Relaxed structures from a DFT study of these cases:
- MoCl5 adsorbed on a full inhibitor layer of (dimethylamino)dimethyl(octyl)silane (bound by SiMe2(nOct)(NMe2) + H* → SiC10H23* + C2H7N; 2.7 per nm²) on amorphous Al2O3 with 7.2 OH per nm²
- the reaction O-[C10H23Si]* + MoCl5 → O-MoCl4* + [C10H23Si]Cl at a full inhibitor layer of (dimethylamino)dimethyl(octyl)silane (bound by SiMe2(nOct)(NMe2) + H* → SiC10H23* + C2H7N; 2.7 per nm²) on amorphous Al2O3 with 7.2 OH per nm²
- the reaction O-H* + MoCl5 → O-MoCl4* + HCl at a full inhibitor layer of (dimethylamino)dimethyl(octyl)silane (bound by SiMe2(nOct)(NMe2) + H* → SiC10H23* + C2H7N; 2.7 per nm²) on amorphous Al2O3 with 7.2 OH per nm²
- MoCl5 adsorbed on a full inhibitor layer of (dimethylamino)dimethyl(octyl)silane (bound by SiMe2(nOct)(NMe2) + H* → SiC10H23* + C2H7N; 2.7 per nm²), less one molecule per cell, on amorphous Al2O3 with 7.2 OH per nm²
- the reaction MoCl5 → MoCl4* + Cl* at a full inhibitor layer of (dimethylamino)dimethyl(octyl)silane (bound by SiMe2(nOct)(NMe2) + H* → SiC10H23* + C2H7N; 2.7 per nm²), less one molecule per cell, on amorphous Al2O3 with 7.2 OH per nm²
- the reaction O-H* + MoCl5 → O-MoCl4* + HCl at a full inhibitor layer of (dimethylamino)dimethyl(octyl)silane (bound by SiMe2(nOct)(NMe2) + H* → SiC10H23* + C2H7N; 2.7 per nm²), less one molecule per cell, on amorphous Al2O3 with 7.2 OH per nm²
- the reaction O-[C10H23Si]* + MoCl5 → O-MoCl4* + [C10H23Si]Cl at a full inhibitor layer of (dimethylamino)dimethyl(octyl)silane (bound by SiMe2(nOct)(NMe2) + H* → SiC10H23* + C2H7N; 2.7 per nm²), less one molecule per cell, on amorphous Al2O3 with 7.2 OH per nm²

They can include metastable forms and reference structures, such as a clean host or a free molecule. Learned potentials proposed many of the starting structures, and made any amorphous part.

A slab (Al36C30H80O61Si3), relaxed in r2SCAN+rVV10 with the first 52 atoms held:
210
Lattice="10.3634 0 0 -0.0736 10.699 0 0 0 35" pbc="T T F"
H 0.559 4.656 6
H 9.607 0.713 6.199
H 5.632 10.403 6.731
O 0.467 5.129 6.829
O 9.748 10.666 6.761
H 9.216 6.821 7.071
O 5.081 10.394 7.52
H 5.85 3.325 7.611
H 1.074 0.032 7.696
O 8.667 6.339 7.703
O 9.895 2.857 7.856
O 7.309 9.059 7.923
O 7.394 1.112 8.008
O 5.21 2.731 8.013
O 2.407 3.369 8.13
Al 9.449 4.684 8.081
Al 1.776 5.05 8.104
O 2.843 6.349 8.106
Al 8.641 10.293 8.097
O 1.708 0.529 8.281
Al 1.059 2.227 8.485
Al 5.694 1.061 8.626
O 7.882 4.029 8.639
O 9.609 8.793 8.656
Al 8.473 2.212 8.85
Al 5.698 9.097 8.78
Al 8.071 7.672 8.858
O 3.776 9.044 9.201
Al 3.864 3.176 9.336
O 0.419 4.942 9.326
O 9.387 0.712 9.424
Al 3.141 7.388 9.432
O 4.031 1.361 9.509
O 6.329 7.542 9.528
Al 2.936 10.63 9.5
O 5.972 10.427 9.972
Al 6.879 4.149 10.114
O 0.801 2.328 10.245
O 5.134 4.168 10.174
Al 10.305 8.272 10.16
O 1.593 7.613 10.329
O 9.011 7.104 10.36
O 7.605 2.534 10.503
O 2.728 4.054 10.619
Al 0.226 0.58 10.739
O 4.096 6.629 10.674
Al 0.954 4.024 10.781
O 1.936 10.629 10.955
O 7.274 5.504 11.122
Al 5.875 6.843 11.183
O 9.971 9.604 11.252
Al 4.009 4.947 11.604
Al 5.886 10.119 11.639
Al 8.889 5.931 11.694
O 10.046 4.541 11.942
Al 8.013 1.815 12.088
Al 1.995 7.27 12.087
O 9.738 1.312 12.226
O 6.381 8.455 12.194
O 4.393 10.537 12.496
O 6.881 0.553 12.582
O 2.476 5.65 12.569
O 5.237 5.966 12.615
O 0.274 7.432 12.669
Al 2.559 10.391 12.698
O 4.515 3.563 12.761
Al 10.093 9.129 12.896
O 2.739 8.533 13.073
O 7.628 3.124 13.172
O 2.307 1.419 13.333
O 8.609 5.931 13.498
O 0.882 10.214 13.544
Al 0.397 1.19 13.73
Al 3.492 2.587 13.822
Al 6.01 3.341 13.778
Al 9.661 4.356 13.794
Al 7.077 8.527 13.875
Al 5.371 0.247 14.03
O 8.828 8.625 13.977
O 0.29 2.909 14.326
Al 2.262 5.362 14.318
Al 5.129 6.15 14.317
Al 9.965 7.036 14.447
O 5.073 1.917 14.498
O 0.536 5.501 14.511
H 1.231 3.251 14.642
O 2.616 3.737 14.781
O 6.497 7.153 14.78
O 6.639 10.011 14.805
O 6.04 4.722 14.912
O 3.499 6.573 14.866
O 3.874 9.999 14.887
O 9.433 0.905 14.993
Al 2.844 8.331 14.953
Al 7.637 5.626 15.079
O 0.997 8.011 15.204
O 8.64 4.135 15.323
Al 8.059 10.645 15.732
H 3.809 10.231 15.826
Al 9.201 2.537 15.873
O 8.852 6.733 15.924
H 0.935 8.094 16.166
H 8.545 7.566 16.328
O 7.668 1.576 16.436
O 2.955 8.507 16.719
O 8.41 9.437 16.919
H 2.905 2.317 16.987
H 6.982 1.807 17.064
H 2.371 5.116 17.116
H 6.003 7.596 17.091
O 10.246 2.71 17.204
H 0.656 5.561 17.168
H 5.725 10.249 17.416
H 4.223 0.365 17.584
H 4.911 6.311 17.644
C 1.466 5.093 17.73
H 1.068 9.833 17.769
H 0.181 0.609 17.918
C 5.309 7.301 17.882
C 2.593 2.33 18.037
Si 3.949 8.59 18.001
C 4.796 10.282 17.993
Si 1.018 3.329 18.185
H 10.095 7.096 18.222
H 2.465 1.303 18.378
Si 9.08 9.369 18.436
C 0.301 10.333 18.369
H 3.406 2.781 18.613
H 1.665 5.696 18.62
H 5.882 7.222 18.81
H 8.482 6.991 18.916
C 9.398 7.588 18.899
H 5.044 10.612 19.005
H 6.889 9.73 19.384
H 0.718 10.51 19.363
H 2.115 7.831 19.511
C 3.01 8.455 19.625
H 7.941 0.453 19.669
C 7.88 10.054 19.71
H 4.074 6.002 19.821
H 9.837 7.547 19.901
H 2.642 9.46 19.86
H 9.934 2.512 20
C 0.38 3.252 19.957
H 10.289 4.217 20.215
H 4.896 8.334 20.706
H 1.796 1.855 20.766
H 2.344 3.51 20.84
H 5.176 3.946 20.799
C 3.942 6.407 20.83
C 3.875 7.93 20.78
C 1.459 2.876 20.976
H 2.974 6.025 21.179
H 8.012 8.488 21.193
C 8.084 9.582 21.157
H 10.242 9.671 21.193
H 6.02 6.253 21.346
C 5.057 5.884 21.725
H 3.492 8.293 21.738
H 9.527 0.411 21.806
H 6.384 1.878 21.772
C 5.098 4.365 21.811
H 7.26 9.951 21.781
C 9.398 10.013 21.8
H 4.146 4 22.215
H 7.197 4.169 22.27
C 1.019 2.966 22.436
H 0.365 5.034 22.398
H 0.023 2.516 22.543
H 1.812 10.182 22.466
C 6.233 3.828 22.671
H 4.95 6.307 22.732
C 6.231 2.308 22.771
H 2.02 4.788 22.925
H 4.432 10.259 22.917
C 1.007 4.38 23.002
H 5.238 1.975 23.096
H 1.691 2.361 23.055
H 9.696 8.396 23.185
C 9.546 9.483 23.223
H 8.29 2.074 23.418
H 1.856 8.741 23.466
C 1.711 9.83 23.501
C 7.286 1.773 23.728
H 6.154 4.256 23.679
H 7.268 0.684 23.78
H 8.602 9.636 23.756
C 4.21 10.003 23.957
C 0.311 10.125 24.026
H 0.229 0.511 24.06
H 4.308 8.919 24.054
H 2.817 0.849 24.285
H 2.615 6.444 24.311
C 2.812 10.457 24.352
H 9.853 4.128 24.5
C 0.547 4.412 24.455
H 0.198 6.54 24.634
H 4.974 10.466 24.584
H 7.125 2.158 24.738
H 1.092 3.639 25.013
H 0.249 9.779 25.064
C 0.75 5.75 25.159
C 2.215 6.166 25.292
H 2.635 10.212 25.405
H 2.805 5.304 25.628
H 1.774 8.172 25.974
H 0.313 5.692 26.162
C 2.398 7.323 26.263
H 3.434 7.668 26.298
H 2.105 7.032 27.275

A slab (Al36C30Cl5H80MoO61Si3, net moment 1 μB), relaxed in r2SCAN+rVV10 with the first 52 atoms held:
216
Lattice="10.3634 0 0 -0.0736 10.699 0 0 0 35" pbc="T T F"
H 0.559 4.656 6
H 9.607 0.713 6.199
H 5.632 10.403 6.731
O 0.467 5.129 6.829
O 9.748 10.666 6.761
H 9.216 6.821 7.071
O 5.081 10.394 7.52
H 5.85 3.325 7.611
H 1.074 0.032 7.696
O 8.667 6.339 7.703
O 9.895 2.857 7.856
O 7.309 9.059 7.923
O 7.394 1.112 8.008
O 5.21 2.731 8.013
O 2.407 3.369 8.13
Al 9.449 4.684 8.081
Al 1.776 5.05 8.104
O 2.843 6.349 8.106
Al 8.641 10.293 8.097
O 1.708 0.529 8.281
Al 1.059 2.227 8.485
Al 5.694 1.061 8.626
O 7.882 4.029 8.639
O 9.609 8.793 8.656
Al 8.473 2.212 8.85
Al 5.698 9.097 8.78
Al 8.071 7.672 8.858
O 3.776 9.044 9.201
Al 3.864 3.176 9.336
O 0.419 4.942 9.326
O 9.387 0.712 9.424
Al 3.141 7.388 9.432
O 4.031 1.361 9.509
O 6.329 7.542 9.528
Al 2.936 10.63 9.5
O 5.972 10.427 9.972
Al 6.879 4.149 10.114
O 0.801 2.328 10.245
O 5.134 4.168 10.174
Al 10.305 8.272 10.16
O 1.593 7.613 10.329
O 9.011 7.104 10.36
O 7.605 2.534 10.503
O 2.728 4.054 10.619
Al 0.226 0.58 10.739
O 4.096 6.629 10.674
Al 0.954 4.024 10.781
O 1.936 10.629 10.955
O 7.274 5.504 11.122
Al 5.875 6.843 11.183
O 9.971 9.604 11.252
Al 4.009 4.947 11.604
Al 5.898 10.101 11.637
Al 8.882 5.936 11.712
O 10.054 4.545 11.95
Al 8.015 1.802 12.081
Al 1.992 7.281 12.085
O 9.744 1.316 12.238
O 6.383 8.425 12.182
O 4.397 10.524 12.478
O 6.901 0.531 12.573
O 2.479 5.661 12.563
O 5.237 5.969 12.617
O 4.523 3.555 12.733
O 0.267 7.45 12.67
Al 2.56 10.395 12.699
Al 10.094 9.149 12.902
O 2.728 8.545 13.067
O 7.635 3.07 13.21
O 2.303 1.438 13.312
O 8.624 5.949 13.516
O 0.878 10.238 13.557
Al 0.416 1.221 13.733
Al 3.494 2.597 13.799
Al 6.006 3.33 13.764
Al 9.688 4.387 13.803
Al 7.064 8.453 13.862
Al 5.347 0.232 14.019
O 8.806 8.706 13.984
Al 2.293 5.384 14.312
Al 5.154 6.134 14.321
O 0.314 2.922 14.36
Al 9.971 7.033 14.427
O 5.051 1.905 14.475
O 0.57 5.512 14.523
H 1.254 3.27 14.644
O 2.655 3.76 14.774
O 6.505 7.124 14.845
O 6.574 9.929 14.751
O 6.032 4.691 14.893
O 3.521 6.612 14.853
O 3.812 10.038 14.864
Al 2.833 8.356 14.958
O 9.45 0.926 15.05
O 0.993 8.036 15.174
O 8.67 4.133 15.301
Al 7.617 5.608 15.303
Al 8.043 10.538 15.596
Al 8.894 2.49 15.807
H 3.714 10.308 15.789
O 8.925 6.781 15.896
O 7.413 1.471 16.143
H 0.885 8.185 16.124
H 8.625 7.601 16.329
O 2.888 8.599 16.732
H 6.731 1.652 16.802
O 8.417 9.414 16.844
H 3.304 5.36 16.933
H 1.526 5.465 16.88
H 1.336 2.408 17.035
H 3.089 2.415 17.184
H 5.586 10.383 17.206
H 5.902 7.718 17.263
C 2.403 5.451 17.537
H 4.162 0.585 17.569
O 9.18 2.835 17.617
Cl 7.216 5.156 17.708
H 0.89 10.292 17.694
C 2.154 2.439 17.754
H 4.797 6.511 17.914
C 4.733 10.46 17.887
H 0.298 7.414 17.981
Si 3.849 8.809 18.029
H 10.18 0.875 18.106
H 2.432 6.404 18.061
C 5.186 7.517 18.066
H 2.099 1.562 18.394
Si 9.089 9.337 18.357
C 0.098 10.586 18.392
H 9.096 6.856 18.56
C 9.831 7.656 18.647
Si 2.234 4.03 18.686
H 5.204 0.035 18.865
Cl 6.391 2.338 18.996
H 5.748 7.497 19.001
Mo 8.39 3.442 19.083
H 6.844 9.208 19.187
H 0.534 10.676 19.388
H 4.442 4.12 19.594
Cl 0.366 4.587 19.606
C 7.758 9.594 19.645
H 10.223 7.624 19.668
H 2.098 8.16 19.711
C 2.914 8.89 19.661
H 2.426 9.87 19.677
H 7.58 10.659 19.81
C 3.465 3.972 20.073
H 3.683 1.831 20.32
H 4.312 6.694 20.522
Cl 9.103 1.932 20.639
H 3.317 4.858 20.692
H 4.815 9.159 20.71
Cl 7.878 4.96 20.773
H 8.07 7.798 20.804
C 3.485 2.71 20.945
C 3.815 8.746 20.904
H 1.354 2.368 21.035
C 7.976 8.876 20.982
H 10.074 9.39 21.201
C 3.959 7.3 21.364
H 4.33 2.778 21.64
H 2.963 6.915 21.625
H 7.081 8.998 21.601
C 2.191 2.491 21.731
H 3.411 9.34 21.73
C 9.164 9.351 21.813
H 5.4 5.073 22.045
H 8.982 10.378 22.146
H 1.914 4.584 22.2
H 2.259 1.546 22.28
H 5.883 7.536 22.276
C 4.911 7.107 22.538
H 10.108 3.561 22.581
C 1.874 3.615 22.712
H 9.858 7.518 22.723
H 1.284 10.078 22.828
C 5.122 5.65 22.937
C 9.391 8.462 23.035
H 7.043 3.621 23.301
H 4.179 5.226 23.295
C 0.501 3.508 23.368
H 4.55 7.677 23.403
H 2.656 3.649 23.476
H 8.414 8.189 23.451
H 1.837 8.558 23.51
H 3.639 0.432 23.621
H 7.093 6.052 23.673
C 1.283 9.477 23.746
H 0.382 2.519 23.831
H 4.722 3.018 24.03
C 6.213 5.48 23.991
H 0.811 5.499 24.148
C 10.216 9.122 24.135
C 6.64 4.033 24.234
C 0.231 4.604 24.41
H 9.544 4.904 24.357
H 4.043 9.64 24.426
H 9.701 10.037 24.457
C 3.46 10.556 24.546
C 5.532 3.127 24.754
C 2.002 10.246 24.85
H 7.468 4.027 24.95
H 5.881 5.928 24.936
H 1.532 0.482 25.033
H 5.912 2.126 24.967
H 10.244 8.465 25.012
H 3.991 0.44 25.347
H 2.302 2.951 25.548
H 5.096 3.523 25.676
H 2.668 4.657 25.791
H 1.937 9.673 25.782
C 0.546 4.206 25.851
H 10.275 3.354 26.125
C 2.005 3.845 26.101
H 0.259 5.026 26.516
H 2.19 3.651 27.159

A slab (Al36C20Cl4H57MoO61Si2, net moment 1 μB), relaxed in r2SCAN+rVV10 with the first 52 atoms held:
181
Lattice="10.3634 0 0 -0.0736 10.699 0 0 0 35" pbc="T T F"
H 0.559 4.656 6
H 9.607 0.713 6.199
H 5.632 10.403 6.731
O 0.467 5.129 6.829
O 9.748 10.666 6.761
H 9.216 6.821 7.071
O 5.081 10.394 7.52
H 5.85 3.325 7.611
H 1.074 0.032 7.696
O 8.667 6.339 7.703
O 9.895 2.857 7.856
O 7.309 9.059 7.923
O 7.394 1.112 8.008
O 5.21 2.731 8.013
O 2.407 3.369 8.13
Al 9.449 4.684 8.081
Al 1.776 5.05 8.104
O 2.843 6.349 8.106
Al 8.641 10.293 8.097
O 1.708 0.529 8.281
Al 1.059 2.227 8.485
Al 5.694 1.061 8.626
O 7.882 4.029 8.639
O 9.609 8.793 8.656
Al 8.473 2.212 8.85
Al 5.698 9.097 8.78
Al 8.071 7.672 8.858
O 3.776 9.044 9.201
Al 3.864 3.176 9.336
O 0.419 4.942 9.326
O 9.387 0.712 9.424
Al 3.141 7.388 9.432
O 4.031 1.361 9.509
O 6.329 7.542 9.528
Al 2.936 10.63 9.5
O 5.972 10.427 9.972
Al 6.879 4.149 10.114
O 0.801 2.328 10.245
O 5.134 4.168 10.174
Al 10.305 8.272 10.16
O 1.593 7.613 10.329
O 9.011 7.104 10.36
O 7.605 2.534 10.503
O 2.728 4.054 10.619
Al 0.226 0.58 10.739
O 4.096 6.629 10.674
Al 0.954 4.024 10.781
O 1.936 10.629 10.955
O 7.274 5.504 11.122
Al 5.875 6.843 11.183
O 9.971 9.604 11.252
Al 4.009 4.947 11.604
Al 5.87 10.117 11.638
Al 8.893 5.926 11.699
O 10.074 4.553 11.963
Al 8 1.798 12.089
Al 2.004 7.287 12.087
O 9.728 1.316 12.205
O 6.363 8.448 12.172
O 4.381 10.552 12.502
O 6.883 0.525 12.588
O 2.475 5.653 12.57
O 5.235 5.965 12.608
O 0.298 7.452 12.684
Al 2.55 10.397 12.7
O 4.483 3.602 12.81
Al 10.104 9.15 12.901
O 2.759 8.535 13.083
O 7.59 3.06 13.217
O 2.272 1.463 13.294
O 8.639 5.948 13.497
O 0.895 10.243 13.53
Al 0.378 1.228 13.717
Al 3.493 2.552 13.791
Al 5.995 3.333 13.827
Al 9.728 4.389 13.838
Al 7.077 8.516 13.84
Al 5.359 0.232 14.048
O 8.822 8.64 13.952
Al 2.268 5.417 14.308
Al 5.137 6.154 14.309
O 0.159 2.882 14.407
O 5.031 1.907 14.493
Al 9.969 7.072 14.458
O 0.569 5.537 14.564
O 6.502 7.15 14.747
O 2.585 3.727 14.812
O 6.598 9.954 14.797
O 9.418 0.814 14.937
H 1.65 3.362 14.911
O 6.026 4.731 14.922
O 3.509 6.565 14.868
O 3.826 10.049 14.898
Al 2.853 8.349 14.976
Al 7.631 5.661 15.086
O 1.006 8.058 15.204
O 8.617 4.192 15.318
Al 9.048 2.497 15.594
Al 8.033 10.606 15.688
H 3.769 10.261 15.842
O 8.848 6.774 15.903
O 7.499 1.583 16.132
H 0.897 8.165 16.162
H 8.568 7.595 16.349
O 3.029 8.484 16.723
O 8.527 9.484 16.887
H 7.06 1.816 16.97
H 6.186 7.974 17.043
O 9.675 2.689 17.331
H 5.293 6.505 17.501
H 1.211 10.134 17.531
H 5.268 10.662 17.47
C 5.538 7.53 17.8
H 0.356 0.876 17.935
H 0.694 7.581 17.874
Si 3.997 8.569 18.037
H 3.763 0.348 18.192
C 4.542 10.36 18.234
C 0.489 10.555 18.239
H 9.495 6.895 18.3
Si 9.38 9.403 18.315
C 10.163 7.728 18.485
H 6.109 7.47 18.73
Mo 9.257 3.332 18.891
Cl 7.901 5.164 18.937
Cl 7.194 2.143 19.07
Cl 0.762 4.66 19.168
H 7.168 9.608 19.243
H 5.031 10.527 19.198
H 0.983 10.594 19.214
H 2.423 7.214 19.356
H 0.148 7.626 19.516
C 3.1 8.041 19.592
C 8.154 9.645 19.721
H 4.719 5.821 19.766
H 2.453 8.872 19.898
H 8.232 10.652 20.137
H 8.294 7.606 20.479
Cl 9.941 2.172 20.723
C 4.291 6.113 20.733
H 4.97 8.163 20.732
H 5.901 3.86 20.844
H 3.33 5.588 20.803
C 4.018 7.613 20.752
C 8.211 8.628 20.867
H 10.3 8.958 21.31
H 7.269 8.657 21.428
H 5.006 1.352 21.623
H 3.555 7.87 21.708
H 4.443 3.622 21.782
C 5.42 4.117 21.795
C 5.205 5.624 21.848
H 6.175 6.136 21.786
C 9.347 8.892 21.848
H 7.369 2.038 21.942
H 9.193 9.878 22.307
H 5.875 0.117 22.531
H 9.743 6.875 22.49
C 5.521 1.15 22.566
C 6.678 2.116 22.787
H 4.775 5.9 22.819
C 9.43 7.828 22.938
H 1.602 9.035 22.92
C 6.256 3.577 22.95
H 7.157 4.193 23.058
H 1.803 7.332 23.294
H 8.421 7.659 23.333
H 4.783 1.223 23.37
H 7.245 1.809 23.672
C 1.469 8.29 23.714
H 3.998 9.462 23.729
H 5.694 3.694 23.885
C -0.003 8.185 24.093
H 4.209 7.78 24.205
C 3.831 8.749 24.539
H 10.034 9.136 24.531
H 10.256 7.435 24.885
C 2.354 8.667 24.897
H 2.018 9.631 25.296
H 4.435 9.066 25.391
H 2.207 7.939 25.702

A molecule (C10ClH23Si), relaxed in r2SCAN+rVV10:
35
C10ClH23Si
Si -0.128 -0.362 -3.085
C 0.66 0.472 -4.549
H 1.289 -0.231 -5.1
H 1.285 1.309 -4.233
H -0.097 0.858 -5.233
C -1.203 -1.786 -3.612
H -0.597 -2.568 -4.078
H -1.727 -2.228 -2.764
H -1.95 -1.461 -4.337
C 0.577 2.596 4.508
C 0.403 1.331 3.678
C -0.795 1.412 2.737
C -1.069 0.132 1.952
C 0.044 -0.261 0.987
C -0.32 -1.479 0.148
C 0.782 -1.934 -0.807
C 1.187 -0.9 -1.867
H 1.44 2.527 5.173
H -0.305 2.785 5.123
H 0.721 3.467 3.865
H 1.315 1.147 3.103
H 0.28 0.467 4.341
H -1.684 1.669 3.324
H -0.645 2.241 2.035
H -1.251 -0.692 2.653
H -1.994 0.257 1.379
H 0.968 -0.471 1.538
H 0.255 0.593 0.335
H -0.566 -2.31 0.818
H -1.234 -1.26 -0.414
H 0.459 -2.851 -1.31
H 1.666 -2.208 -0.22
H 1.612 -0.006 -1.4
H 1.996 -1.316 -2.482
Cl -1.374 1.061 -2.202

A slab (Al36C20Cl5H58MoO61Si2, net moment 1 μB), relaxed in r2SCAN+rVV10 with the first 52 atoms held:
183
Lattice="10.3634 0 0 -0.0736 10.699 0 0 0 32.5" pbc="T T F"
H 0.559 4.656 6
H 9.607 0.713 6.199
H 5.632 10.403 6.731
O 0.467 5.129 6.829
O 9.748 10.666 6.761
H 9.216 6.821 7.071
O 5.081 10.394 7.52
H 5.85 3.325 7.611
H 1.074 0.032 7.696
O 8.667 6.339 7.703
O 9.895 2.857 7.856
O 7.309 9.059 7.923
O 7.394 1.112 8.008
O 5.21 2.731 8.013
O 2.407 3.369 8.13
Al 9.449 4.684 8.081
Al 1.776 5.05 8.104
O 2.843 6.349 8.106
Al 8.641 10.293 8.097
O 1.708 0.529 8.281
Al 1.059 2.227 8.485
Al 5.694 1.061 8.626
O 7.882 4.029 8.639
O 9.609 8.793 8.656
Al 8.473 2.212 8.85
Al 5.698 9.097 8.78
Al 8.071 7.672 8.858
O 3.776 9.044 9.201
Al 3.864 3.176 9.336
O 0.419 4.942 9.326
O 9.387 0.712 9.424
Al 3.141 7.388 9.432
O 4.031 1.361 9.509
O 6.329 7.542 9.528
Al 2.936 10.63 9.5
O 5.972 10.427 9.972
Al 6.879 4.149 10.114
O 0.801 2.328 10.245
O 5.134 4.168 10.174
Al 10.305 8.272 10.16
O 1.593 7.613 10.329
O 9.011 7.104 10.36
O 7.605 2.534 10.503
O 2.728 4.054 10.619
Al 0.226 0.58 10.739
O 4.096 6.629 10.674
Al 0.954 4.024 10.781
O 1.936 10.629 10.955
O 7.274 5.504 11.122
Al 5.875 6.843 11.183
O 9.971 9.604 11.252
Al 4.009 4.947 11.604
Al 8.888 5.932 11.7
Al 5.899 10.131 11.652
O 10.05 4.545 11.952
Al 8.031 1.819 12.08
Al 1.985 7.273 12.088
O 9.759 1.333 12.213
O 6.368 8.441 12.187
O 4.389 10.519 12.531
O 6.932 0.546 12.552
O 2.464 5.646 12.55
O 5.235 5.962 12.617
O 0.262 7.433 12.676
Al 2.542 10.377 12.691
O 4.527 3.555 12.762
Al 10.076 9.131 12.898
O 2.737 8.523 13.088
O 7.652 3.12 13.186
O 2.31 1.411 13.332
O 8.605 5.935 13.51
O 0.874 10.217 13.528
Al 0.402 1.198 13.714
Al 3.495 2.581 13.812
Al 6.023 3.314 13.78
Al 9.655 4.36 13.808
Al 7.047 8.492 13.867
O 8.8 8.648 13.981
Al 5.268 0.201 14.1
Al 2.256 5.345 14.289
Al 5.127 6.118 14.322
O 0.286 2.909 14.353
O 5.059 1.899 14.507
O 0.542 5.511 14.524
Al 9.964 7.042 14.465
H 1.23 3.25 14.657
O 2.614 3.731 14.763
O 3.486 6.537 14.85
O 6.477 7.134 14.81
O 6.569 9.976 14.758
O 9.432 0.893 14.944
O 6.047 4.697 14.916
Al 2.847 8.296 14.976
O 3.816 9.973 14.974
Al 7.638 5.63 15.107
O 0.984 8.06 15.206
O 8.648 4.142 15.348
Al 8.02 10.64 15.598
Al 9.149 2.51 15.852
O 8.854 6.756 15.929
H 3.821 10.095 15.939
H 0.78 8.406 16.085
O 7.575 1.564 16.249
H 8.56 7.607 16.32
H 1.415 0.157 16.399
H 6.779 1.846 16.708
O 3.101 8.379 16.743
O 8.436 9.41 16.761
H 2.749 3.064 16.904
H 1.495 5.564 17.145
O 10.072 2.574 17.294
H 4.683 5.672 17.297
C 1.206 0.138 17.476
H 6.13 7.714 17.646
H 8.068 9.498 17.645
H 0.258 10.194 17.619
H 7.226 5.496 17.832
C 2.543 2.775 17.936
H 0.605 6.889 17.888
C 1.515 6.285 17.966
Si 3.037 7.38 18.026
H 1.992 10.373 17.959
Cl 5.233 10.653 18.02
Si 0.917 1.871 18.112
H 3.328 2.083 18.248
C 4.573 6.305 18.189
Cl 5.915 3.026 18.494
C 5.882 7.046 18.482
H 8.593 7.591 18.511
H 2.617 3.673 18.552
C 7.05 6.096 18.738
H 1.432 5.717 18.898
H 4.369 5.605 19.013
H 9.174 6.032 19.029
C 8.357 6.748 19.17
H 5.747 7.694 19.357
H 6.754 5.374 19.508
C 2.905 8.366 19.616
H 1.948 8.884 19.704
H 3.7 9.114 19.669
Mo 5.948 1.248 19.857
C 0.545 1.815 19.955
Cl 7.66 10.585 20.007
H 10.016 1.208 20.14
H 9.895 3.707 20.162
H 9.855 8.741 20.303
H 1.38 1.272 20.424
H 1.265 3.805 20.394
H 3.006 7.707 20.483
C 0.386 3.184 20.611
C 8.36 7.225 20.616
H 0.135 7.21 20.85
H 7.524 7.913 20.792
C 9.666 7.91 20.998
Cl 4.165 0.78 21.064
H 8.186 6.37 21.28
Cl 6.924 2.595 21.447
C 0.196 3.129 22.124
H 0.766 10.02 22.101
H 9.673 5.081 22.236
H 9.662 2.542 22.344
C 9.689 8.435 22.427
H 1.035 2.584 22.577
H 1.027 5.058 22.551
H 1.483 8.503 22.643
H 8.838 9.11 22.575
C 0.095 4.515 22.749
C 0.62 9.162 22.764
H 7.654 4.914 23.108
H 9.538 7.598 23.118
H 0.621 9.531 23.792
C 7.661 4.855 24.201
H 8.679 2.964 24.294
H 6.133 3.323 24.311
C 10.198 4.509 24.255
H 5.491 4.966 24.336
H 10.313 5.528 24.643
H 7.814 5.88 24.559
H 0.611 3.909 24.744
C 8.823 3.985 24.668
C 6.313 4.336 24.681
H 8.786 3.91 25.76
H 6.272 4.299 25.773
